Relaxed point defects in BaTiO3 (Amm2)

Each is one defect in a periodic cell, named by the atoms that it adds and removes. Nearby atoms may have rearranged, and its site needn't be the most stable one. Unless it was free, the lattice is the bulk crystal's, which may come from another functional.

One interstitial H atom (Ba12HO36Ti12, charge +1), relaxed in r2SCAN:
61
Lattice="-7.9264 0 -5.7488 -3.9632 -8.5744 -2.8744 -3.9632 -2.8581 8.6232" pbc="T T T"
O -9.9 -7.145 -7.109
Ti -9.895 -8.75 -5.67
O -11.864 -8.555 -5.685
O -7.947 -8.543 -5.688
O -7.933 -2.846 -5.662
Ba -7.872 -5.644 -5.643
O -9.908 -7.113 -4.194
O -5.943 -7.104 -4.194
O -9.916 -4.326 -4.201
O -5.941 -4.319 -4.186
O -5.935 -1.402 -4.196
Ba -11.878 -8.597 -2.869
Ti -9.913 -5.727 -2.947
Ti -5.943 -5.732 -2.937
Ba -7.938 -2.882 -2.862
Ba -7.919 -8.579 -2.845
O -7.931 -5.721 -2.776
O -3.946 -5.7 -2.8
O -13.879 -9.945 -1.363
O -5.937 -1.431 -1.373
O -9.923 -9.977 -1.331
O -9.957 -7.197 -1.31
O -5.934 -7.165 -1.329
O -9.915 -4.254 -1.332
O -5.936 -4.249 -1.325
O -1.983 -4.232 -1.347
O -9.902 -1.455 -1.344
O -1.994 -1.449 -1.336
Ti -13.909 -8.515 -0.164
Ti -9.915 -8.604 -0.065
Ti -5.932 -8.582 -0.086
Ti -9.906 -2.856 -0.091
Ti -1.967 -2.852 -0.095
Ba -11.879 -5.706 0.011
Ba -7.945 -5.742 -0.002
Ba -3.933 -5.729 0.003
Ti -5.924 -2.95 -0.013
O -7.937 -8.575 0.078
O -7.918 -2.856 0.067
O -3.979 -2.846 0.077
O -11.942 -8.642 0.15
H -12.937 -9.81 1.307
O -9.915 -10.027 1.541
O -5.937 -7.104 1.533
O -9.907 -4.314 1.548
O -5.939 -4.297 1.494
O -1.978 -1.384 1.542
O -9.922 -7.108 1.552
Ti -9.896 -5.714 2.795
Ti -5.924 -5.747 2.789
Ba -7.888 -2.943 2.818
Ba -7.945 -8.582 2.851
O -7.918 -5.716 2.942
O -3.98 -5.709 2.945
Ba -11.878 -2.864 2.878
Ba -3.951 -2.858 2.88
O -5.934 -7.136 4.362
O -5.953 -4.24 4.401
Ba -7.919 -5.724 5.75
Ti -5.94 -2.857 5.655
O -3.966 -2.857 5.825

One interstitial H atom (Ba12HO36Ti12, charge -1), loosely relaxed in r2SCAN:
61
Lattice="-7.9264 0 -5.7488 -3.9632 -8.5744 -2.8744 -3.9632 -2.8581 8.6232" pbc="T T T"
O -9.887 -7.186 -7.08
Ti -9.898 -8.602 -5.821
O -11.874 -8.609 -5.695
Ba -7.938 -5.728 -5.741
O -7.885 -2.865 -5.671
O -9.911 -7.14 -4.235
O -5.933 -7.093 -4.248
O -9.919 -4.324 -4.227
O -5.943 -4.329 -4.215
O -5.93 -1.401 -4.222
Ti -5.965 -5.721 -2.961
Ba -11.881 -8.608 -2.879
Ti -9.934 -5.8 -2.904
Ba -7.925 -2.884 -2.879
Ba -7.94 -8.557 -2.844
O -11.9 -5.732 -2.827
O -7.92 -5.74 -2.828
O -3.95 -5.726 -2.798
O -3.937 -0.02 -2.794
O -5.932 -7.2 -1.351
O -9.914 -7.129 -1.417
O -9.899 -4.259 -1.363
O -5.98 -4.304 -1.371
O -2.009 -4.222 -1.36
O -9.864 -1.445 -1.398
O -13.858 -9.959 -1.343
O -9.933 -9.966 -1.345
O -5.901 -1.493 -1.345
H -3.126 -2.053 -0.764
Ti -13.882 -8.575 -0.088
Ti -5.952 -8.601 -0.079
Ti -9.912 -2.861 -0.112
Ti -5.951 -2.922 -0.071
Ba -15.833 -11.422 -0.006
Ti -9.928 -8.681 -0.001
O -7.912 -8.577 0.04
Ba -3.974 -5.773 0.01
Ba -11.88 -5.737 -0.021
Ba -7.947 -5.746 -0.02
Ti -1.997 -2.941 0.014
O -11.894 -8.55 0.065
O -7.945 -2.865 0.078
O -4.169 -3.135 0.31
O -9.913 -9.941 1.436
O -9.907 -7.104 1.512
O -5.952 -7.148 1.52
O -6.073 -4.377 1.544
O -9.91 -4.316 1.519
O -2.004 -1.412 1.473
Ti -9.941 -5.721 2.775
Ti -5.985 -5.732 2.786
Ba -7.933 -8.583 2.858
Ba -7.939 -2.88 2.876
Ba -3.979 -2.898 2.91
O -7.935 -5.756 2.97
O -5.949 -7.185 4.405
O -5.937 -4.246 4.354
Ba -7.938 -5.749 5.717
Ti -5.923 -2.946 5.74
O -3.884 -2.76 5.732
O -5.633 -4.141 7.067

One interstitial Ag atom (AgBa12O36Ti12, charge +1), loosely relaxed in r2SCAN:
61
Lattice="-7.9264 0 -5.7488 -3.9632 -8.5744 -2.8744 -3.9632 -2.8581 8.6232" pbc="T T T"
O -9.853 -7.263 -7.137
Ti -9.886 -8.686 -5.857
O -11.887 -8.66 -5.74
O -7.921 -2.821 -5.719
O -13.847 -9.993 -4.193
O -9.935 -7.097 -4.229
O -5.982 -7.133 -4.226
O -9.698 -4.347 -4.203
O -5.982 -4.336 -4.246
O -5.92 -1.455 -4.242
Ti -9.91 -5.762 -2.955
Ti -6.011 -5.734 -3.013
Ba -11.89 -8.565 -2.917
Ba -7.95 -8.576 -2.865
Ba -7.941 -2.878 -2.882
O -7.908 -5.744 -2.775
O -3.982 -0.05 -2.766
O -11.872 -5.778 -2.697
O -13.816 -9.97 -1.363
O -5.986 -7.27 -1.397
O -9.886 -7.159 -1.353
O -5.999 -1.442 -1.397
O -1.931 -1.434 -1.365
O -9.885 -9.949 -1.316
O -5.919 -4.266 -1.338
O -2.006 -4.258 -1.344
O -9.905 -4.212 -1.321
Ba -3.956 -6.145 -0.407
Ti -5.971 -8.651 -0.101
Ti -13.85 -8.578 -0.15
Ti -9.951 -8.53 -0.095
Ti -5.968 -2.837 -0.142
Ti -1.934 -2.833 -0.134
O -3.97 -2.663 -0.141
Ba -11.885 -5.69 -0.018
Ba -7.908 -5.726 -0.015
Ti -9.866 -2.872 -0.033
O -11.881 -8.538 0.051
O -7.916 -8.531 0.112
O -7.904 -2.833 0.054
Ag -3.911 -4.208 1.321
O -9.916 -7.095 1.511
O -5.908 -7.079 1.506
O -9.866 -4.301 1.523
O -2.045 -1.467 1.543
O -9.976 -9.999 1.612
O -6.096 -4.31 1.561
Ba -11.924 -8.587 2.84
Ti -9.899 -5.726 2.77
Ti -5.975 -5.747 2.782
Ba -11.872 -2.893 2.821
Ba -7.941 -8.552 2.898
Ba -7.902 -2.851 2.878
O -7.929 -5.76 2.958
Ba -4.019 -2.529 3.32
O -5.94 -7.175 4.379
O -5.947 -4.222 4.435
O -7.902 -8.605 5.71
Ba -7.919 -5.765 5.726
Ti -6.008 -2.875 5.738
O -3.936 -2.827 5.885

One interstitial Ag atom (AgBa12O36Ti12, charge +3), relaxed in r2SCAN:
61
Lattice="-7.9264 0 -5.7488 -3.9632 -8.5744 -2.8744 -3.9632 -2.8581 8.6232" pbc="T T T"
O -9.903 -4.268 -7.07
O -9.945 -7.153 -7.039
Ti -9.909 -8.547 -5.828
O -7.914 -8.503 -5.695
Ba -7.967 -5.701 -5.736
O -7.929 -2.855 -5.691
O -11.893 -8.668 -5.627
O -5.986 -1.334 -4.275
O -5.924 -7.089 -4.227
O -9.899 -4.364 -4.157
O -5.941 -4.298 -4.225
O -9.863 -7.153 -4.125
Ti -6.023 -5.685 -3.009
Ba -7.922 -8.549 -2.878
Ti -9.883 -5.685 -2.875
Ba -11.894 -8.587 -2.815
Ba -3.949 -8.51 -2.848
O -7.889 -5.712 -2.759
Ba -7.901 -2.838 -2.849
O -11.888 -5.753 -2.731
O -3.972 -5.688 -2.737
O -9.894 -10.012 -1.387
O -5.929 -4.29 -1.353
Ag -3.955 -4.26 -1.354
O -13.878 -9.946 -1.327
O -9.883 -7.191 -1.292
O -5.926 -7.243 -1.271
O -9.898 -4.273 -1.324
O -9.913 -1.49 -1.332
O -5.911 -1.485 -1.337
O -1.979 -1.452 -1.319
Ti -13.779 -8.565 -0.105
Ti -9.959 -2.866 -0.092
Ti -5.978 -8.598 -0.036
Ti -9.86 -8.493 -0.009
Ba -11.919 -5.686 0
Ba -7.881 -5.706 0.02
Ti -6.038 -2.698 0.046
Ti -1.876 -2.693 0.024
O -11.896 -8.571 0.072
O -7.931 -8.613 0.079
O -7.902 -2.863 0.075
O -3.947 -2.894 0.083
Ba -3.955 -6.139 0.45
O -9.898 -9.986 1.533
O -9.916 -7.119 1.493
O -5.912 -4.361 1.541
O -9.928 -4.305 1.514
O -1.99 -1.458 1.504
O -5.982 -7.177 1.591
Ti -9.913 -5.685 2.73
Ti -5.949 -5.693 2.819
Ba -7.913 -8.543 2.898
O -7.946 -5.684 2.862
Ba -3.962 -2.881 2.881
Ba -7.93 -2.798 2.852
O -5.982 -7.143 4.447
O -5.905 -4.176 4.363
Ba -7.926 -5.313 5.368
Ti -5.912 -2.755 5.657
O -3.957 -2.833 5.829

One interstitial Ag atom (AgBa12O36Ti12, charge +2, atomic moments summing to 0.9 μB), loosely relaxed in r2SCAN:
61
Lattice="-7.9264 0 -5.7488 -3.9632 -8.5744 -2.8744 -3.9632 -2.8581 8.6232" pbc="T T T"
Ti -9.88 -8.684 -5.868
O -11.876 -8.64 -5.731
O -7.924 -2.834 -5.713
O -5.977 -4.333 -4.257
O -13.841 -9.981 -4.183
O -9.912 -7.105 -4.228
O -5.989 -7.132 -4.229
O -9.792 -4.312 -4.239
O -5.922 -1.458 -4.239
Ti -5.982 -5.728 -3.03
Ba -11.877 -8.58 -2.93
Ba -7.934 -8.618 -2.857
Ti -9.84 -5.828 -2.916
Ba -7.957 -2.875 -2.89
O -7.929 -5.731 -2.806
O -3.976 -0.043 -2.776
O -11.871 -5.749 -2.73
O -13.814 -9.958 -1.365
O -5.978 -7.236 -1.404
O -9.899 -7.124 -1.38
O -5.933 -4.277 -1.363
O -1.995 -4.263 -1.366
O -5.951 -1.475 -1.377
O -9.893 -9.915 -1.309
O -9.901 -4.202 -1.323
O -1.979 -1.455 -1.349
Ba -3.944 -6.109 -0.431
Ti -13.826 -8.587 -0.153
Ti -5.958 -8.614 -0.107
Ti -9.95 -8.527 -0.09
Ti -6.007 -2.879 -0.142
Ti -1.932 -2.868 -0.132
O -11.886 -8.516 0.036
Ba -11.889 -5.67 -0.022
Ba -7.903 -5.727 -0.01
Ti -9.886 -2.871 -0.041
O -3.965 -2.809 0.01
O -7.929 -8.495 0.101
O -7.896 -2.846 0.064
O -13.802 -10.122 1.459
O -9.922 -7.081 1.507
O -5.911 -7.074 1.513
O -9.874 -4.3 1.531
O -6.029 -4.286 1.532
Ag -3.946 -4.319 1.474
O -9.972 -9.986 1.593
O -2.028 -1.426 1.551
Ba -11.925 -8.59 2.841
Ti -6.019 -5.804 2.833
Ti -9.927 -5.722 2.767
Ba -11.88 -2.901 2.814
Ba -7.95 -8.555 2.896
O -7.908 -5.74 2.943
Ba -7.891 -2.854 2.875
Ba -4.012 -2.471 3.303
O -5.932 -7.149 4.347
O -5.943 -4.214 4.431
O -7.912 -8.594 5.686
Ba -7.927 -5.759 5.747
Ti -6.016 -2.87 5.722
O -3.945 -2.821 5.876

One interstitial Na atom (Ba12NaO36Ti12, charge +1), loosely relaxed in r2SCAN:
61
Lattice="-7.9264 0 -5.7488 -3.9632 -8.5744 -2.8744 -3.9632 -2.8581 8.6232" pbc="T T T"
O -9.85 -7.243 -7.126
O -9.9 -4.275 -7.102
Ti -9.868 -8.666 -5.851
O -11.85 -8.629 -5.712
O -7.904 -2.851 -5.701
O -13.831 -10.01 -4.199
O -9.892 -7.117 -4.224
O -5.952 -7.14 -4.223
O -9.807 -4.338 -4.214
O -5.946 -4.342 -4.238
O -5.907 -1.449 -4.231
Ti -9.862 -5.772 -2.953
Ti -5.964 -5.742 -3
Ba -11.86 -8.581 -2.908
Ba -7.913 -8.609 -2.862
Ba -7.925 -2.887 -2.884
O -11.854 -5.726 -2.778
O -7.894 -5.74 -2.793
O -3.95 -0.039 -2.781
O -13.806 -9.979 -1.358
O -9.879 -7.161 -1.353
O -5.938 -7.231 -1.377
O -5.935 -1.469 -1.372
O -9.869 -9.951 -1.314
O -5.906 -4.278 -1.346
O -9.877 -4.23 -1.321
O -1.947 -1.463 -1.347
Ba -3.92 -6.04 -0.324
Ti -13.823 -8.592 -0.133
Ti -5.939 -8.622 -0.085
Ti -9.923 -8.544 -0.09
Ti -5.934 -2.872 -0.122
Ti -1.931 -2.87 -0.112
Ba -11.866 -5.7 -0.023
Ba -7.888 -5.731 -0.004
Ti -9.848 -2.882 -0.04
O -3.941 -2.812 0.01
O -11.861 -8.555 0.056
O -7.893 -8.544 0.101
O -7.881 -2.854 0.066
Na -3.931 -4.299 1.433
O -9.893 -7.105 1.516
O -5.896 -7.102 1.515
O -9.862 -4.312 1.527
O -5.99 -4.324 1.548
O -9.923 -10.015 1.585
O -1.991 -1.431 1.55
Ti -5.949 -5.757 2.797
Ti -9.883 -5.735 2.778
Ba -11.859 -2.9 2.836
Ba -11.892 -8.593 2.853
Ba -7.911 -8.569 2.897
Ba -7.879 -2.872 2.873
O -7.905 -5.751 2.955
Ba -3.966 -2.584 3.218
O -5.911 -7.182 4.384
O -5.923 -4.236 4.427
O -7.889 -8.61 5.745
Ba -7.898 -5.759 5.744
Ti -5.97 -2.876 5.718
O -3.926 -2.84 5.855

One interstitial S atom (Ba12O36STi12), loosely relaxed in r2SCAN:
61
Lattice="-7.9264 0 -5.7488 -3.9632 -8.5744 -2.8744 -3.9632 -2.8581 8.6232" pbc="T T T"
O -9.92 -7.218 -7.136
Ti -10.009 -8.555 -5.819
Ba -7.943 -5.758 -5.757
O -8.008 -2.922 -5.755
O -11.732 -8.255 -5.351
O -5.988 -7.246 -4.27
O -9.901 -4.457 -4.281
O -13.892 -10.02 -4.203
O -9.818 -7.114 -4.204
O -5.996 -4.394 -4.207
O -6.048 -1.429 -4.207
O -8.895 -0.995 -3.788
Ti -9.939 -5.715 -2.986
Ba -8.052 -8.493 -2.932
Ba -4.058 -2.872 -2.914
Ba -11.889 -8.593 -2.792
O -11.911 -5.768 -2.81
O -7.912 -5.763 -2.769
O -3.996 -5.795 -2.843
Ti -5.977 -5.687 -2.83
Ba -7.889 -3.016 -2.776
O -3.967 -0.053 -2.817
O -13.877 -10.038 -1.389
O -9.917 -4.271 -1.362
O -5.944 -4.335 -1.381
O -9.92 -7.238 -1.314
O -5.993 -7.169 -1.29
O -5.961 -1.517 -1.319
Ti -1.964 -2.996 -0.343
Ti -13.892 -8.621 -0.102
Ba -11.867 -5.751 -0.066
Ti -9.948 -2.834 -0.096
Ti -9.906 -8.594 -0.04
Ba -7.98 -5.69 0.034
Ba -3.99 -5.683 0.016
O -3.968 -2.93 -0.004
Ti -5.943 -2.825 -0.007
O -11.903 -8.632 0.051
O -7.922 -2.896 0.07
O -7.99 -8.509 0.201
Ti -6.007 -8.367 0.157
O -13.906 -7.291 1.387
S -2.341 -1.622 1.4
O -9.948 -10.097 1.534
O -9.981 -7.143 1.542
O -9.948 -4.363 1.541
O -5.98 -4.367 1.537
O -5.908 -1.468 1.52
O -6.006 -7.137 1.556
Ti -9.961 -5.727 2.798
Ba -8.001 -8.591 2.931
O -7.998 -5.758 2.945
Ti -6.006 -5.666 2.908
Ba -7.973 -2.882 2.889
Ba -4.151 -2.996 3.058
O -6.025 -4.385 4.329
O -5.981 -7.232 4.374
Ba -7.92 -11.399 5.629
O -3.964 -2.907 5.779
Ti -6.044 -2.823 5.788
O -5.946 -4.444 7.067

One interstitial S atom (Ba12O36STi12, charge +2), loosely relaxed in r2SCAN:
61
Lattice="-7.9264 0 -5.7488 -3.9632 -8.5744 -2.8744 -3.9632 -2.8581 8.6232" pbc="T T T"
O -9.876 -7.154 -7.06
Ti -9.77 -8.598 -5.816
O -7.925 -8.566 -5.662
O -11.986 -8.447 -5.667
Ba -7.966 -5.701 -5.747
O -7.92 -2.869 -5.709
O -5.966 -4.293 -4.254
O -13.86 -10.016 -4.244
O -9.884 -7.073 -4.167
O -5.938 -7.093 -4.212
O -5.953 -1.354 -4.208
O -9.824 -4.276 -4.115
Ti -5.958 -5.672 -3.02
Ba -7.904 -8.553 -2.854
Ba -11.91 -8.521 -2.852
Ti -9.851 -5.739 -2.887
Ba -7.905 -2.838 -2.906
O -3.995 -5.677 -2.817
Ba -3.955 -2.871 -2.846
O -11.895 -5.699 -2.731
O -7.867 -5.722 -2.739
O -9.948 -9.941 -1.352
O -2.011 -1.463 -1.376
O -6.001 -1.367 -1.374
O -13.885 -9.966 -1.338
O -9.893 -7.157 -1.308
O -9.856 -4.256 -1.343
O -5.938 -4.173 -1.318
O -2.014 -4.217 -1.283
S -4.259 -7.354 -1.156
O -5.909 -7.189 -1.236
Ti -13.928 -8.619 -0.061
Ti -10 -8.589 -0.081
Ti -9.824 -2.961 -0.075
Ti -5.958 -2.762 -0.111
Ti -1.953 -2.819 -0.086
Ba -11.906 -5.767 -0.03
Ba -7.865 -5.719 0.025
O -7.938 -2.799 0.045
Ti -6.148 -8.797 0.12
O -11.904 -8.557 0.081
O -7.961 -8.606 0.104
O -3.998 -2.706 0.087
Ba -3.925 -5.258 0.409
O -9.805 -4.359 1.428
O -9.95 -10.032 1.513
O -9.896 -7.136 1.538
O -5.992 -7.117 1.597
O -6.022 -4.307 1.615
O -1.994 -1.38 1.569
Ba -11.813 -3.171 2.449
Ti -9.856 -5.798 2.783
Ba -7.939 -8.609 2.919
Ti -5.984 -5.747 2.855
Ba -7.943 -2.866 2.855
Ba -4.017 -2.896 2.908
O -7.964 -5.741 2.996
O -5.993 -4.259 4.418
O -5.973 -7.18 4.452
Ti -5.931 -2.86 5.613
O -3.961 -2.857 5.669

One interstitial S atom (Ba12O36STi12, charge +4), loosely relaxed in r2SCAN:
61
Lattice="-7.9264 0 -5.7488 -3.9632 -8.5744 -2.8744 -3.9632 -2.8581 8.6232" pbc="T T T"
O -9.923 -7.092 -7.091
Ti -9.945 -8.515 -5.859
O -11.871 -8.543 -5.603
O -7.797 -2.856 -5.607
Ti -9.481 -2.852 -5.069
O -6.04 -4.473 -4.298
O -6.045 -1.243 -4.298
O -5.959 -7.215 -4.24
O -9.886 -7.079 -4.204
O -9.785 -4.298 -4.083
Ti -5.928 -5.775 -2.995
Ba -11.895 -8.581 -2.872
Ba -3.96 -8.522 -2.859
Ba -7.944 -8.53 -2.83
Ti -9.843 -5.844 -2.828
O -7.913 -5.763 -2.756
O -3.97 -5.704 -2.819
O -3.953 -0.026 -2.815
Ba -7.793 -2.851 -2.657
O -13.908 -9.992 -1.392
O -9.884 -9.984 -1.355
O -9.93 -7.166 -1.39
O -5.926 -7.221 -1.323
O -9.924 -4.271 -1.345
O -5.857 -4.228 -1.316
O -9.932 -1.462 -1.328
O -5.85 -1.492 -1.3
S -3.052 -2.888 -1.19
O -2.088 -1.688 -1.154
O -2.069 -4.065 -1.127
Ti -13.905 -8.633 -0.197
Ti -9.915 -8.596 -0.103
Ba -11.931 -5.738 -0.08
Ti -10.026 -2.882 -0.121
O -11.941 -8.55 0.046
Ba -3.983 -5.786 0.028
Ba -7.88 -5.713 -0.044
Ti -6.068 -2.862 -0.036
O -7.949 -8.573 0.056
Ti -5.937 -8.445 0.072
O -7.905 -2.865 0.063
O -3.698 -2.868 0.198
O -9.97 -7.126 1.4
O -9.974 -4.292 1.418
O -9.951 -10.021 1.478
O -5.932 -7.135 1.5
O -5.87 -4.284 1.515
O -1.852 -1.41 1.667
Ti -9.867 -5.714 2.534
O -7.961 -5.705 2.663
Ba -7.948 -8.585 2.828
Ti -5.869 -5.652 2.789
Ba -7.962 -2.829 2.822
Ba -11.88 -8.623 2.875
O -3.978 -5.714 2.923
Ba -3.982 -2.845 2.958
O -6.008 -7.154 4.389
O -6.002 -4.284 4.366
Ba -8.301 -5.704 5.124
Ti -6.037 -2.786 5.581
O -4.029 -2.903 5.798

One interstitial S atom (Ba12O36STi12, charge +1, atomic moments summing to 0.8 μB), loosely relaxed in r2SCAN:
61
Lattice="-7.9264 0 -5.7488 -3.9632 -8.5744 -2.8744 -3.9632 -2.8581 8.6232" pbc="T T T"
O -9.894 -7.122 -7.082
Ti -9.791 -8.54 -5.866
O -7.89 -8.545 -5.651
O -7.916 -2.783 -5.672
O -11.71 -8.681 -5.522
O -5.93 -7.034 -4.27
O -5.945 -4.203 -4.283
O -5.886 -1.34 -4.254
O -9.862 -7.063 -4.207
O -9.871 -4.255 -4.157
Ti -5.926 -5.648 -3.019
Ba -7.916 -8.561 -2.87
Ti -9.827 -5.713 -2.938
O -7.925 -5.625 -2.853
Ba -7.878 -2.836 -2.887
Ba -11.866 -8.561 -2.846
O -11.911 -5.732 -2.801
O -3.979 -5.667 -2.811
O -6.158 -6.95 -1.579
O -5.917 -4.189 -1.362
O -9.941 -9.959 -1.343
O -13.858 -9.942 -1.324
O -9.894 -7.164 -1.336
O -9.884 -4.285 -1.342
O -1.96 -4.167 -1.314
O -9.917 -1.522 -1.262
O -5.896 -1.425 -1.337
O -1.97 -1.386 -1.322
S -4.842 -7.649 -0.799
Ti -13.906 -8.581 -0.065
Ti -10.001 -8.58 -0.09
Ti -5.922 -2.801 -0.117
Ti -1.923 -2.759 -0.06
Ba -11.901 -5.737 -0.009
Ba -7.886 -5.728 0.023
Ti -9.842 -3.016 -0.025
O -7.922 -2.854 0.05
O -8.039 -8.615 0.142
O -11.904 -8.548 0.085
O -3.961 -2.763 0.096
Ti -6.249 -8.93 0.245
Ba -3.791 -5.345 0.165
O -9.938 -10.03 1.514
O -9.919 -7.09 1.535
O -5.958 -4.361 1.543
O -9.854 -4.301 1.455
O -6.022 -7.207 1.59
O -2.067 -1.456 1.618
Ba -11.753 -2.956 2.609
Ti -9.848 -5.77 2.829
Ti -5.921 -5.768 2.798
Ba -11.891 -8.534 2.863
O -7.938 -5.714 2.944
Ba -4.051 -2.968 2.893
Ba -7.899 -2.869 2.852
Ba -7.97 -8.584 2.951
O -5.954 -7.168 4.424
O -5.966 -4.256 4.416
Ti -5.931 -2.841 5.64
Ba -7.888 -5.681 5.762
O -3.958 -2.872 5.76

One interstitial S atom (Ba12O36STi12, charge +3, atomic moments summing to 0.8 μB), loosely relaxed in r2SCAN:
61
Lattice="-7.9264 0 -5.7488 -3.9632 -8.5744 -2.8744 -3.9632 -2.8581 8.6232" pbc="T T T"
O -9.925 -7.148 -7.043
Ti -9.732 -8.601 -5.794
Ba -7.965 -5.699 -5.751
O -7.909 -8.563 -5.663
O -12.006 -8.396 -5.705
O -7.916 -2.847 -5.704
O -5.956 -4.278 -4.261
O -9.899 -7.081 -4.184
O -5.927 -7.083 -4.19
O -5.958 -1.339 -4.203
O -9.841 -4.277 -4.121
Ti -5.964 -5.64 -3.03
Ba -7.916 -8.553 -2.854
Ti -9.865 -5.745 -2.894
Ba -3.944 -2.868 -2.851
Ba -7.917 -2.844 -2.908
Ba -11.91 -8.53 -2.834
O -11.897 -5.707 -2.761
O -4.003 -5.696 -2.763
O -7.866 -5.724 -2.741
O -9.953 -9.951 -1.35
O -9.862 -4.265 -1.352
O -9.901 -1.449 -1.357
O -6.003 -1.368 -1.376
O -1.998 -1.445 -1.369
O -13.888 -9.969 -1.327
O -9.905 -7.167 -1.314
O -5.935 -4.181 -1.319
O -2.005 -4.198 -1.283
O -5.84 -7.181 -1.216
S -4.286 -7.389 -1.14
Ti -13.921 -8.621 -0.058
Ti -10.011 -8.597 -0.083
Ti -9.818 -2.987 -0.068
Ti -5.956 -2.767 -0.11
Ti -1.94 -2.803 -0.085
Ba -11.91 -5.775 -0.036
Ba -7.882 -5.717 0.024
O -7.934 -2.81 0.041
O -11.913 -8.566 0.086
O -7.981 -8.599 0.106
O -3.993 -2.713 0.097
Ti -6.197 -8.807 0.18
Ba -3.896 -5.251 0.351
O -9.816 -4.351 1.418
O -9.943 -10.034 1.519
O -9.904 -7.131 1.538
O -5.986 -7.142 1.561
O -5.999 -4.322 1.593
O -1.987 -1.334 1.586
Ba -11.792 -3.146 2.449
Ti -9.86 -5.802 2.781
Ti -5.979 -5.751 2.834
Ba -7.949 -8.61 2.939
Ba -7.934 -2.871 2.859
Ba -4.021 -2.902 2.907
O -7.957 -5.737 2.971
O -5.983 -7.19 4.444
O -5.983 -4.264 4.406
Ti -5.909 -2.866 5.606
O -3.956 -2.866 5.685

One interstitial Cl atom (Ba12ClO36Ti12, charge -1), loosely relaxed in r2SCAN:
61
Lattice="-7.9264 0 -5.7488 -3.9632 -8.5744 -2.8744 -3.9632 -2.8581 8.6232" pbc="T T T"
O -9.945 -4.432 -7.192
O -10.004 -7.275 -7.068
Ti -9.995 -8.67 -5.795
O -7.979 -2.967 -5.774
O -11.707 -8.956 -5.24
O -10.051 -4.333 -4.331
O -9.941 -7.162 -4.235
O -6.006 -1.473 -4.242
O -8.086 -5.516 -3.152
Ba -8.034 -8.637 -2.982
Ti -9.901 -5.709 -3.03
Ti -6.032 -5.768 -2.941
Ba -4.02 -2.933 -2.91
O -11.935 -5.751 -2.769
O -4.011 -5.802 -2.846
Ba -7.872 -2.962 -2.799
O -3.968 -0.09 -2.834
Ba -11.83 -8.633 -2.693
O -6.755 -6.843 -1.847
O -9.902 -4.323 -1.364
O -5.976 -4.314 -1.379
O -2.014 -1.588 -1.426
O -13.892 -10.068 -1.34
O -9.861 -7.24 -1.338
O -5.848 -1.596 -1.318
O -9.924 -1.554 -1.242
O -5.067 -7.658 -0.825
Ti -2.016 -3.081 -0.24
Ti -13.926 -8.667 -0.085
Ti -9.827 -8.613 -0.056
Ti -5.939 -2.93 -0.069
Ba -11.866 -5.798 -0.021
Ti -9.919 -2.984 -0.017
O -3.967 -2.975 -0.006
O -11.911 -8.667 0.076
Ba -7.954 -5.739 0.074
Ba -3.982 -5.699 0.071
O -7.915 -2.924 0.099
O -7.92 -8.593 0.187
Ti -5.854 -8.511 0.428
O -9.923 -10.13 1.513
O -9.928 -7.182 1.499
O -9.925 -4.355 1.495
O -5.883 -1.472 1.548
Cl -2.057 -1.482 1.503
O -5.955 -4.374 1.562
O -5.937 -7.178 1.687
Ba -11.916 -8.675 2.811
Ti -9.962 -5.84 2.848
Ba -11.864 -2.908 2.797
Ba -7.977 -8.641 2.946
O -7.944 -5.761 2.927
Ti -5.969 -5.659 2.94
Ba -7.966 -2.905 2.906
Ba -4.054 -2.959 2.989
O -9.936 -10.065 4.266
O -9.934 -7.124 4.265
O -5.974 -7.252 4.439
O -5.984 -4.371 4.377
Ti -6.003 -2.867 5.749
O -3.987 -2.963 5.799

One interstitial Cl atom (Ba12ClO36Ti12, charge +1), loosely relaxed in r2SCAN:
61
Lattice="-7.9264 0 -5.7488 -3.9632 -8.5744 -2.8744 -3.9632 -2.8581 8.6232" pbc="T T T"
O -9.911 -7.128 -7.081
Ti -9.79 -8.552 -5.866
O -7.884 -8.553 -5.659
O -7.919 -2.78 -5.68
O -11.674 -8.717 -5.47
O -5.924 -7.036 -4.293
O -5.941 -4.207 -4.287
O -5.886 -1.345 -4.268
O -9.853 -7.049 -4.203
O -9.87 -4.262 -4.16
Ti -5.924 -5.67 -3.016
Ba -7.932 -8.562 -2.88
Ti -9.825 -5.713 -2.932
O -7.913 -5.627 -2.85
Ba -7.896 -2.842 -2.892
Ba -11.876 -8.551 -2.837
O -3.979 -5.687 -2.801
O -6.206 -6.929 -1.595
O -5.915 -4.161 -1.36
O -9.938 -9.955 -1.334
O -13.857 -9.946 -1.319
O -9.889 -7.168 -1.323
O -9.883 -4.277 -1.343
O -1.962 -4.167 -1.307
O -9.947 -1.499 -1.287
O -5.89 -1.417 -1.343
O -1.971 -1.397 -1.318
Cl -4.793 -7.666 -0.813
Ti -13.91 -8.59 -0.059
Ti -10.001 -8.583 -0.076
Ti -5.918 -2.787 -0.12
Ba -11.899 -5.745 -0.016
Ba -7.895 -5.709 0.026
Ti -9.837 -3.018 -0.021
O -7.921 -2.831 0.046
Ti -1.932 -2.77 -0.049
O -11.902 -8.554 0.093
O -3.958 -2.763 0.099
Ti -6.246 -8.901 0.247
O -8.013 -8.614 0.152
Ba -3.818 -5.347 0.167
O -9.854 -4.296 1.442
O -9.935 -10.034 1.511
O -9.918 -7.093 1.536
O -5.953 -4.36 1.548
O -6.016 -7.201 1.579
O -2.073 -1.433 1.634
Ba -11.772 -2.965 2.588
Ti -9.849 -5.779 2.844
Ti -5.931 -5.772 2.8
Ba -11.89 -8.544 2.869
O -7.939 -5.721 2.936
O -3.99 -5.726 2.945
Ba -7.896 -2.88 2.855
Ba -4.036 -2.948 2.896
Ba -7.952 -8.589 2.951
O -5.958 -7.168 4.437
O -5.964 -4.259 4.415
Ti -5.926 -2.843 5.64
O -3.954 -2.873 5.749
Ba -7.897 -5.69 5.757
